Relaxed structures: Pnma Ni2Si(001) on P4/nmm LiOH(001)

4 cells of Ni2Si(001) on 6 of LiOH(001), with [100] along [110]; the film is strained by +0.9% and +0.5% in the plane and −0.3% along its normal. The learned potential PET-MAD placed the film on the substrate, for up to three pairs of terminations. DFT then relaxed up to 6 Å on each side of the interface, with the rest of the substrate held and the rest of the film rigid, and the same atoms of each slab alone.

The interface (60 H, 60 Li, 64 Ni, 60 O and 32 Si atoms), relaxed in r2SCAN+rVV10:
276
Lattice="3.5046 3.5046 0 -10.5137 10.5137 0 0 0 48" pbc="T T F"
H 0 1.744 6.746
H -3.505 5.248 6.746
H 0 5.248 6.746
H -7.01 8.753 6.746
H -3.505 8.753 6.746
H -7.01 12.258 6.746
O 0.003 1.748 7.702
O -3.501 5.253 7.702
O 0.003 5.253 7.702
O -7.006 8.757 7.702
O -3.501 8.757 7.702
O -7.006 12.262 7.702
Li 0.002 3.501 8.543
Li -1.751 5.254 8.541
Li 1.754 5.254 8.541
Li -3.503 7.006 8.543
Li 0.002 7.006 8.543
Li -5.255 8.759 8.541
Li -1.751 8.759 8.541
Li -7.007 10.51 8.543
Li -3.503 10.51 8.543
Li -8.76 12.263 8.541
Li -5.255 12.263 8.541
Li -7.007 14.015 8.543
O -1.749 3.502 9.385
O 1.756 3.502 9.385
O -5.253 7.006 9.385
O -1.749 7.006 9.385
O -8.758 10.511 9.385
O -5.253 10.511 9.385
H -1.763 3.493 10.345
H 1.742 3.493 10.345
H -5.268 6.997 10.345
H -1.763 6.997 10.345
H -8.772 10.502 10.345
H -5.268 10.502 10.345
H -0.009 1.746 10.822
H -3.513 5.251 10.822
H -0.009 5.251 10.822
H -7.018 8.755 10.822
H -3.513 8.755 10.822
H -7.018 12.26 10.822
O 0 1.752 11.781
O -3.505 5.257 11.781
O 0 5.257 11.781
O -7.009 8.761 11.781
O -3.505 8.761 11.781
O -7.009 12.266 11.781
Li 0 0 12.624
Li -1.752 1.752 12.624
Li 1.752 1.752 12.624
Li -3.505 3.505 12.624
Li 0 3.505 12.624
Li -5.257 5.257 12.624
Li -1.752 5.257 12.624
Li -7.009 7.009 12.624
Li -3.505 7.009 12.624
Li -8.761 8.761 12.624
Li -5.257 8.761 12.624
Li -7.009 10.514 12.624
O -1.752 3.505 13.466
O 1.752 3.505 13.466
O -5.257 7.009 13.466
O -1.752 7.009 13.466
O -8.761 10.514 13.466
O -5.257 10.514 13.466
H -1.752 3.505 14.43
H 1.752 3.505 14.43
H -5.257 7.009 14.43
H -1.752 7.009 14.43
H -8.761 10.514 14.43
H -5.257 10.514 14.43
H 0 1.752 14.904
H -3.505 5.257 14.904
H 0 5.257 14.904
H -7.009 8.761 14.904
H -3.505 8.761 14.904
H -7.009 12.266 14.904
O 0 1.752 15.868
O -3.505 5.257 15.868
O 0 5.257 15.868
O -7.009 8.761 15.868
O -3.505 8.761 15.868
O -7.009 12.266 15.868
Li 0 0 16.71
Li -1.752 1.752 16.71
Li 1.752 1.752 16.71
Li -3.505 3.505 16.71
Li 0 3.505 16.71
Li -5.257 5.257 16.71
Li -1.752 5.257 16.71
Li -7.009 7.009 16.71
Li -3.505 7.009 16.71
Li -8.761 8.761 16.71
Li -5.257 8.761 16.71
Li -7.009 10.514 16.71
O -1.752 3.505 17.552
O 1.752 3.505 17.552
O -5.257 7.009 17.552
O -1.752 7.009 17.552
O -8.761 10.514 17.552
O -5.257 10.514 17.552
H -1.752 3.505 18.516
H 1.752 3.505 18.516
H -5.257 7.009 18.516
H -1.752 7.009 18.516
H -8.761 10.514 18.516
H -5.257 10.514 18.516
H 0 1.752 18.991
H -3.505 5.257 18.991
H 0 5.257 18.991
H -7.009 8.761 18.991
H -3.505 8.761 18.991
H -7.009 12.266 18.991
O 0 1.752 19.954
O -3.505 5.257 19.954
O 0 5.257 19.954
O -7.009 8.761 19.954
O -3.505 8.761 19.954
O -7.009 12.266 19.954
Li 0 0 20.797
Li -1.752 1.752 20.797
Li 1.752 1.752 20.797
Li -3.505 3.505 20.797
Li 0 3.505 20.797
Li -5.257 5.257 20.797
Li -1.752 5.257 20.797
Li -7.009 7.009 20.797
Li -3.505 7.009 20.797
Li -8.761 8.761 20.797
Li -5.257 8.761 20.797
Li -7.009 10.514 20.797
O -1.752 3.505 21.639
O 1.752 3.505 21.639
O -5.257 7.009 21.639
O -1.752 7.009 21.639
O -8.761 10.514 21.639
O -5.257 10.514 21.639
H -1.733 3.517 22.6
H 1.739 3.495 22.599
H -5.258 7.024 22.599
H -1.76 7.003 22.599
H -8.756 10.512 22.599
H -5.266 10.494 22.599
H -0.175 1.771 23.044
H -3.487 8.899 23.008
H -6.819 12.221 23.021
H -3.427 5.048 23.052
H -7.025 8.741 23.091
H 0.053 5.289 23.161
O -0.046 1.75 23.996
O -3.459 5.172 24.004
O -3.478 8.8 23.963
O -6.928 12.246 23.975
O 0.023 5.244 24.121
O -6.982 8.759 24.05
Li -3.478 6.993 24.657
Li -8.74 12.247 24.65
Li -5.228 5.244 24.79
Li -5.212 8.768 24.844
Li -10.49 10.498 24.791
Li 0.008 3.471 24.902
Li -1.743 5.228 24.92
Li -6.966 7.014 24.905
Li -8.719 8.764 24.927
Li -6.966 10.518 24.868
Li 1.765 5.225 24.986
Li 0.01 6.985 24.993
O -5.165 6.994 25.608
O -8.744 10.569 25.626
O 1.792 3.408 25.651
O -1.805 7.016 25.664
O -5.222 10.501 25.716
O -1.724 3.487 25.782
H 1.893 3.067 26.545
H -4.986 6.955 26.554
H -2.139 7.13 26.559
H -8.805 10.771 26.566
H -1.626 3.559 26.736
H -5.27 10.416 26.672
Si 2.163 4.695 28.447
Si -0.444 7.29 28.448
Si -3.129 9.879 28.455
Si -5.765 12.52 28.454
Ni 0.422 2.939 28.757
Ni -2.194 5.553 28.756
Ni -4.829 8.182 28.761
Ni -7.465 10.817 28.758
Ni 0.286 5.416 29.509
Ni -2.336 8.026 29.5
Ni -4.986 10.662 29.508
Ni -7.619 13.312 29.498
Si -3.962 6.418 29.84
Si -6.603 9.043 29.84
Si -9.226 11.685 29.841
Si -1.335 3.797 29.852
Ni -0.849 1.656 30.604
Ni -3.475 4.283 30.603
Ni -6.103 6.905 30.585
Ni -8.74 9.543 30.586
Ni 0.912 3.419 31.183
Ni -1.712 6.043 31.183
Ni -4.341 8.673 31.18
Ni -6.973 11.305 31.179
Si 0.487 5.618 31.795
Si -2.143 8.244 31.788
Si -4.773 10.873 31.79
Si -7.401 13.502 31.788
Ni -4.033 6.354 32.148
Ni -6.663 8.982 32.146
Ni -9.291 11.612 32.148
Ni -1.404 3.727 32.153
Ni 2.211 4.711 33.028
Ni -0.42 7.342 33.028
Ni -3.045 9.971 33.023
Ni -5.674 12.6 33.023
Si 0.309 2.811 33.379
Si -2.321 5.441 33.379
Si -4.948 8.069 33.377
Si -7.576 10.698 33.377
Ni -0.118 5.015 34.018
Ni -2.747 7.643 34.018
Ni -5.375 10.271 34.018
Ni -8.003 12.9 34.018
Ni -1.87 3.262 34.634
Ni -4.498 5.891 34.634
Ni -7.127 8.519 34.634
Ni -9.755 11.148 34.634
Si 2.067 4.565 35.277
Si -0.561 7.193 35.277
Si -3.19 9.822 35.277
Si -5.818 12.45 35.277
Ni 0.447 2.962 35.65
Ni -2.181 5.59 35.65
Ni -4.809 8.219 35.65
Ni -7.438 10.847 35.65
Ni 0.309 5.44 36.477
Ni -2.32 8.069 36.477
Ni -4.948 10.697 36.477
Ni -7.577 13.325 36.477
Si -1.315 3.826 36.836
Si -3.943 6.454 36.836
Si -6.571 9.082 36.836
Si -9.2 11.711 36.836
Ni -0.894 1.615 37.505
Ni -3.522 4.244 37.505
Ni -6.15 6.872 37.505
Ni -8.779 9.5 37.505
Ni 0.861 3.37 38.112
Ni -1.767 5.998 38.112
Ni -4.396 8.627 38.112
Ni -7.024 11.255 38.112
Si 0.441 5.578 38.744
Si -2.188 8.207 38.744
Si -4.816 10.835 38.744
Si -7.445 13.463 38.744
Ni -1.466 3.672 39.052
Ni -4.094 6.301 39.052
Ni -6.723 8.929 39.052
Ni -9.351 11.557 39.052
Ni 2.153 4.664 39.992
Ni -0.475 7.292 39.992
Ni -3.104 9.92 39.992
Ni -5.732 12.549 39.992
Si 0.243 2.754 40.528
Si -2.385 5.383 40.528
Si -5.014 8.011 40.528
Si -7.642 10.639 40.528
Ni -0.166 4.973 40.823
Ni -2.795 7.602 40.823
Ni -5.423 10.23 40.823
Ni -8.052 12.859 40.823
Ni -1.943 3.195 41.294
Ni -4.572 5.824 41.294
Ni -7.2 8.452 41.294
Ni -9.828 11.08 41.294

The strained slab of Pnma Ni2Si(001) alone (64 Ni and 32 Si atoms), relaxed in r2SCAN+rVV10:
96
Lattice="3.5046 3.5046 0 -10.5137 10.5137 0 0 0 25.92" pbc="T T F"
Si 2.144 4.645 6.512
Si -0.484 7.274 6.512
Si -3.112 9.902 6.512
Si -5.741 12.53 6.512
Ni 0.43 2.93 6.836
Ni -2.199 5.559 6.836
Ni -4.827 8.187 6.836
Ni -7.456 10.816 6.836
Ni 0.276 5.406 7.586
Ni -2.352 8.034 7.586
Ni -4.98 10.662 7.586
Ni -7.609 13.291 7.586
Si -1.344 3.785 7.919
Si -3.973 6.413 7.918
Si -6.601 9.042 7.919
Si -9.23 11.67 7.918
Ni -0.857 1.644 8.667
Ni -3.485 4.272 8.667
Ni -6.114 6.901 8.667
Ni -8.742 9.529 8.667
Ni 0.907 3.408 9.258
Ni -1.721 6.036 9.258
Ni -4.35 8.664 9.258
Ni -6.978 11.293 9.258
Si 0.479 5.608 9.869
Si -2.15 8.236 9.869
Si -4.778 10.864 9.869
Si -7.407 13.493 9.869
Ni -1.412 3.717 10.227
Ni -4.041 6.345 10.227
Ni -6.669 8.974 10.227
Ni -9.297 11.602 10.227
Ni 2.208 4.708 11.103
Ni -0.421 7.337 11.103
Ni -3.049 9.965 11.103
Ni -5.677 12.594 11.103
Si 0.306 2.807 11.456
Si -2.323 5.435 11.456
Si -4.951 8.063 11.456
Si -7.58 10.692 11.456
Ni -0.12 5.01 12.096
Ni -2.749 7.638 12.096
Ni -5.377 10.267 12.096
Ni -8.006 12.895 12.096
Ni -1.872 3.258 12.713
Ni -4.501 5.886 12.713
Ni -7.129 8.515 12.713
Ni -9.758 11.143 12.713
Si 2.065 4.56 13.356
Si -0.564 7.189 13.356
Si -3.192 9.817 13.356
Si -5.82 12.446 13.356
Ni 0.445 2.957 13.729
Ni -2.183 5.586 13.729
Ni -4.812 8.214 13.729
Ni -7.44 10.842 13.729
Ni 0.306 5.436 14.556
Ni -2.322 8.064 14.556
Ni -4.95 10.692 14.556
Ni -7.579 13.321 14.556
Si -1.317 3.821 14.915
Si -3.945 6.45 14.915
Si -6.574 9.078 14.915
Si -9.202 11.706 14.915
Ni -0.896 1.611 15.583
Ni -3.524 4.239 15.583
Ni -6.153 6.867 15.583
Ni -8.781 9.496 15.583
Ni 0.859 3.365 16.191
Ni -1.77 5.994 16.191
Ni -4.398 8.622 16.191
Ni -7.027 11.251 16.191
Si 0.438 5.574 16.823
Si -2.19 8.202 16.823
Si -4.819 10.831 16.823
Si -7.447 13.459 16.823
Ni -1.468 3.668 17.131
Ni -4.096 6.296 17.131
Ni -6.725 8.925 17.131
Ni -9.353 11.553 17.131
Ni 2.151 4.659 18.07
Ni -0.478 7.287 18.07
Ni -3.106 9.916 18.07
Ni -5.735 12.544 18.07
Si 0.241 2.75 18.607
Si -2.388 5.378 18.607
Si -5.016 8.006 18.607
Si -7.644 10.635 18.607
Ni -0.169 4.969 18.901
Ni -2.797 7.597 18.901
Ni -5.425 10.226 18.901
Ni -8.054 12.854 18.901
Ni -1.945 3.191 19.372
Ni -4.574 5.819 19.372
Ni -7.202 8.448 19.372
Ni -9.83 11.076 19.372
